Relaxed point defects in Zr3WC4 (P63/mmc)

Each is one defect in a periodic cell, named by the atoms that it adds and removes. Nearby atoms may have rearranged, and its site needn't be the most stable one. Unless it was free, the lattice is the bulk crystal's, which may come from another functional.

Cu in place of one Zr atom (C56CuW14Zr41), relaxed in r2SCAN:
112
Lattice="6.4839 5.6152 0 1.621 -8.4228 0 -14.5887 -8.4228 -21.4489" pbc="T T T"
C -11.347 -12.166 -20.062
C -8.105 -12.166 -20.062
C -12.968 -9.359 -20.062
C -9.726 -9.359 -20.062
C -6.484 -9.359 -20.062
C -11.347 -6.551 -20.063
C -8.105 -6.551 -20.063
Zr -9.726 -13.102 -18.686
Zr -11.347 -10.295 -18.685
Zr -8.105 -10.294 -18.685
Zr -4.863 -10.295 -18.686
Zr -9.726 -7.487 -18.686
Zr -6.484 -7.487 -18.686
Zr -8.105 -4.68 -18.686
C -9.726 -11.231 -17.302
C -6.485 -11.231 -17.301
C -11.347 -8.423 -17.301
C -8.106 -8.423 -17.301
C -4.863 -8.423 -17.301
C -9.726 -5.616 -17.302
C -6.484 -5.616 -17.301
W -8.105 -12.167 -16.086
W -9.726 -9.359 -16.085
W -6.485 -9.359 -16.086
W -3.242 -9.359 -16.086
W -8.106 -6.552 -16.086
W -4.863 -6.551 -16.085
W -6.484 -3.744 -16.085
C -6.485 -11.231 -14.868
C -8.104 -8.422 -14.867
C -4.863 -8.424 -14.868
C -9.726 -5.615 -14.87
C -6.484 -5.616 -14.869
C -3.242 -5.616 -14.869
C -4.863 -2.807 -14.869
Zr -8.105 -10.296 -13.477
Zr -4.862 -10.294 -13.478
Zr -6.485 -7.487 -13.478
Zr -3.241 -7.487 -13.472
Zr -8.106 -4.681 -13.472
Zr -4.863 -4.68 -13.473
Zr -3.243 -1.871 -13.472
C -6.484 -9.359 -12.11
C -3.237 -9.358 -12.109
C -1.622 -6.555 -12.109
C -4.86 -6.549 -12.112
C -6.483 -3.748 -12.113
C -3.245 -3.742 -12.113
C -1.624 -0.933 -12.109
Zr -4.861 -8.423 -10.708
Zr -1.621 -8.423 -10.697
Zr -6.482 -5.621 -10.699
Zr -3.238 -5.611 -10.699
Zr -0.001 -5.617 -10.709
Zr -4.868 -2.806 -10.699
Zr -1.623 -2.806 -10.709
C -4.829 -10.315 -9.381
C -1.656 -4.699 -9.381
C 0.001 -1.833 -9.381
C -3.252 -7.5 -9.327
C -0.006 -7.471 -9.327
C -4.863 -4.679 -9.326
C -3.225 -1.874 -9.328
Cu 0 -3.745 -8.543
Zr -3.287 -9.354 -7.943
Zr -1.595 -6.513 -7.944
Zr 1.603 -6.51 -7.949
Zr -3.197 -3.747 -7.949
Zr -1.601 -0.977 -7.943
Zr 1.596 -0.972 -7.948
C -1.621 -8.423 -6.567
C -3.233 -5.608 -6.57
C 3.232 -5.61 -6.57
C 0.001 -0.011 -6.57
C 0.001 -5.598 -6.524
C -1.608 -2.816 -6.525
C 1.607 -2.813 -6.525
W -1.615 -4.672 -5.365
W 1.613 -4.677 -5.365
W 0.004 -1.879 -5.366
W 1.621 0.936 -5.362
W 0.002 -7.509 -5.344
W -3.262 -1.861 -5.344
W 3.261 -1.859 -5.343
C 0.001 -5.626 -4.148
C 3.231 -5.61 -4.144
C -1.631 -2.802 -4.148
C 1.631 -2.801 -4.147
C 4.863 -2.807 -4.133
C 0.002 -0.012 -4.144
C 3.252 0.008 -4.144
Zr 1.622 -6.552 -2.763
Zr 0 -3.743 -2.774
Zr 3.24 -3.741 -2.759
Zr -1.621 -0.939 -2.759
Zr 1.622 -0.935 -2.763
Zr 4.866 -0.935 -2.759
Zr 3.241 1.872 -2.763
C 1.62 -4.68 -1.38
C 4.863 -4.679 -1.378
C 0.001 -1.872 -1.38
C 3.242 -1.872 -1.378
C 6.484 -1.871 -1.378
C 1.621 0.936 -1.381
C 4.862 0.937 -1.38
Zr 3.241 -5.615 -0.002
Zr 1.62 -2.808 -0.003
Zr 4.863 -2.808 0.001
Zr 0 -0.001 -0.002
Zr 3.242 0.001 -0.002
Zr 6.484 0.001 -0.003
Zr 4.863 2.807 -0.003

Cu in place of one W atom (C56CuW13Zr42), relaxed in r2SCAN:
112
Lattice="6.4839 5.6152 0 1.621 -8.4228 0 -14.5887 -8.4228 -21.4489" pbc="T T T"
Zr -11.353 -14.038 -21.407
Zr -12.968 -11.227 -21.432
Zr -9.726 -11.227 -21.434
Zr -6.483 -11.222 -21.402
Zr -11.348 -8.42 -21.432
Zr -8.101 -8.421 -21.423
Zr -9.726 -5.612 -21.437
C -9.705 -9.364 -20.055
C -11.345 -12.182 -20.041
C -8.107 -12.165 -20.013
C -6.475 -9.362 -19.99
C -12.974 -9.332 -20.023
C -11.37 -6.555 -20.024
C -8.086 -6.54 -20.029
Zr -9.718 -13.096 -18.684
Zr -11.34 -10.3 -18.704
Zr -9.733 -7.48 -18.703
Zr -8.101 -4.679 -18.678
Zr -8.113 -10.271 -18.634
Zr -4.848 -10.303 -18.607
Zr -6.505 -7.485 -18.634
C -9.707 -5.633 -17.351
C -9.715 -11.219 -17.332
C -11.312 -8.437 -17.335
C -8.169 -8.376 -17.285
C -6.462 -5.63 -17.331
C -6.462 -11.269 -16.87
C -4.82 -8.432 -16.868
W -8.222 -12.301 -16.086
W -9.778 -9.36 -16.086
Cu -6.778 -9.229 -16.086
W -8.105 -6.467 -16.086
W -4.787 -6.402 -16.086
W -6.327 -3.882 -16.086
W -4.663 -1.016 -16.086
C -6.462 -11.269 -15.303
C -4.819 -8.432 -15.303
C -8.169 -8.376 -14.887
C -9.707 -5.633 -14.821
C -6.462 -5.63 -14.841
C -3.231 -5.603 -14.84
C -4.828 -2.821 -14.837
Zr -4.848 -10.304 -13.565
Zr -8.113 -10.271 -13.537
Zr -6.505 -7.485 -13.537
Zr -3.234 -7.481 -13.488
Zr -8.101 -4.68 -13.494
Zr -4.856 -4.685 -13.467
Zr -3.249 -1.865 -13.468
C -6.475 -9.361 -12.182
C -1.623 -6.55 -12.159
C -3.265 -9.362 -12.147
C -4.861 -6.567 -12.13
C -6.49 -3.716 -12.148
C -3.221 -3.749 -12.117
C -1.602 -0.925 -12.143
Zr -4.869 -8.422 -10.765
Zr 0.001 -5.607 -10.77
Zr -1.621 -8.419 -10.735
Zr -6.484 -5.612 -10.739
Zr -3.242 -5.612 -10.738
Zr -4.864 -2.804 -10.739
Zr -1.617 -2.806 -10.749
C -4.864 -10.294 -9.359
C -3.238 -7.488 -9.357
C 0 -7.484 -9.361
C -4.862 -4.679 -9.358
C -1.616 -4.677 -9.361
C -3.24 -1.867 -9.36
C 0.003 -1.87 -9.359
Zr -3.242 -9.356 -7.977
Zr -1.619 -6.549 -7.978
Zr 1.62 -6.547 -7.976
Zr -3.239 -3.74 -7.972
Zr 0.002 -3.742 -7.982
Zr -1.62 -0.933 -7.974
Zr 1.622 -0.935 -7.975
C -1.619 -8.421 -6.585
C -3.24 -5.613 -6.583
C 0.001 -5.613 -6.586
C 3.244 -5.614 -6.584
C -1.619 -2.806 -6.585
C 1.622 -2.806 -6.585
C 0.001 0.001 -6.583
W 0.001 -7.486 -5.36
W -1.619 -4.678 -5.363
W 1.623 -4.679 -5.362
W -3.239 -1.871 -5.36
W 0.002 -1.871 -5.363
W 3.245 -1.871 -5.361
W 1.623 0.937 -5.36
C 0.002 -5.613 -4.139
C 3.243 -5.614 -4.138
C -1.62 -2.806 -4.138
C 1.622 -2.806 -4.139
C 4.865 -2.806 -4.139
C 0.001 0.002 -4.138
C 3.243 0.001 -4.138
Zr 4.865 -0.933 -2.751
Zr 1.623 -6.55 -2.741
Zr 0.001 -3.741 -2.75
Zr 3.242 -3.743 -2.749
Zr -1.62 -0.934 -2.745
Zr 1.62 -0.932 -2.747
Zr 3.242 1.874 -2.746
C 1.624 -4.678 -1.364
C 4.867 -4.68 -1.366
C 0 -1.869 -1.362
C 3.243 -1.871 -1.364
C 6.489 -1.869 -1.362
C 1.62 0.936 -1.364
C 4.865 0.941 -1.363

Cu in place of one C atom (C55CuW14Zr42), relaxed in r2SCAN:
112
Lattice="6.4839 5.6152 0 1.621 -8.4228 0 -14.5887 -8.4228 -21.4489" pbc="T T T"
C -11.345 -12.165 -20.092
C -8.101 -12.161 -20.079
C -12.97 -9.358 -20.08
C -9.721 -9.359 -20.075
C -6.479 -9.361 -20.08
C -11.347 -6.551 -20.075
C -8.102 -6.547 -20.075
Zr -8.161 -10.258 -18.76
Zr -4.801 -10.26 -18.76
Zr -8.104 -4.746 -18.761
Zr -9.719 -13.088 -18.696
Zr -11.358 -10.296 -18.696
Zr -9.724 -7.486 -18.696
Zr -6.473 -7.496 -18.696
C -9.751 -11.247 -17.306
C -11.309 -8.446 -17.301
C -8.1 -8.379 -17.301
C -4.863 -8.389 -17.306
C -9.763 -5.633 -17.301
C -6.453 -5.628 -17.306
Cu -6.482 -11.229 -17.101
W -3.243 -9.387 -16.077
W -9.697 -9.347 -16.077
W -4.861 -6.55 -16.062
W -8.127 -6.532 -16.076
W -8.314 -12.281 -16.032
W -6.476 -9.117 -16.032
W -6.277 -3.868 -16.032
C -6.482 -11.229 -15.037
C -8.12 -8.379 -14.837
C -4.85 -8.397 -14.821
C -9.753 -5.649 -14.836
C -6.466 -5.636 -14.821
C -3.267 -5.618 -14.821
C -4.816 -2.814 -14.837
Zr -8.092 -10.299 -13.496
Zr -4.871 -10.3 -13.496
Zr -6.487 -7.47 -13.453
Zr -3.251 -7.498 -13.453
Zr -8.103 -4.666 -13.496
Zr -4.845 -4.682 -13.453
Zr -3.24 -1.871 -13.462
C -6.481 -9.365 -12.1
C -3.249 -9.363 -12.092
C -4.861 -6.55 -12.076
C -1.613 -6.545 -12.1
C -6.489 -3.739 -12.1
C -3.23 -3.747 -12.092
C -1.619 -0.924 -12.092
Zr -4.863 -8.425 -10.719
Zr -1.619 -8.421 -10.722
Zr -6.483 -5.611 -10.719
Zr -3.236 -5.615 -10.719
Zr 0.002 -5.614 -10.731
Zr -4.861 -2.807 -10.723
Zr -1.618 -2.807 -10.723
C -4.861 -10.295 -9.334
C -3.239 -7.486 -9.332
C 0.001 -7.485 -9.334
C -4.861 -4.677 -9.333
C -1.617 -4.678 -9.334
C -3.24 -1.871 -9.335
C 0.001 -1.871 -9.332
Zr -3.239 -9.358 -7.963
Zr -1.618 -6.55 -7.964
Zr 1.623 -6.55 -7.964
Zr -3.239 -3.742 -7.963
Zr 0.002 -3.742 -7.964
Zr -1.618 -0.935 -7.962
Zr 1.623 -0.934 -7.962
C -1.619 -8.422 -6.58
C -3.239 -5.613 -6.581
C 0.002 -5.614 -6.581
C 3.245 -5.614 -6.581
C -1.618 -2.807 -6.582
C 1.624 -2.807 -6.581
C 0.002 0.001 -6.581
W 0.003 -7.485 -5.364
W -1.618 -4.677 -5.365
W 1.623 -4.677 -5.364
W -3.239 -1.871 -5.363
W 0.003 -1.87 -5.363
W 3.245 -1.87 -5.363
W 1.623 0.937 -5.363
C 0.002 -5.614 -4.152
C 3.244 -5.614 -4.151
C -1.618 -2.806 -4.152
C 1.623 -2.806 -4.15
C 4.865 -2.806 -4.151
C 3.244 0.002 -4.152
C 0.003 0.001 -4.149
Zr 1.623 -6.552 -2.768
Zr 0.003 -3.74 -2.769
Zr 3.244 -3.742 -2.772
Zr -1.617 -0.934 -2.768
Zr 1.622 -0.933 -2.767
Zr 4.866 -0.936 -2.769
Zr 3.243 1.873 -2.769
C 1.621 -4.68 -1.395
C 4.868 -4.679 -1.395
C 0.001 -1.871 -1.399
C 3.243 -1.867 -1.395
C 6.487 -1.869 -1.4
C 1.625 0.936 -1.399
C 4.865 0.937 -1.393
Zr 3.243 -5.605 -0.015
Zr 1.631 -2.81 -0.014
Zr 4.857 -2.812 -0.015
Zr 0.002 0.001 0
Zr 3.244 0.001 -0.024
Zr 6.486 0.001 -0.024
Zr 4.865 2.809 -0.024
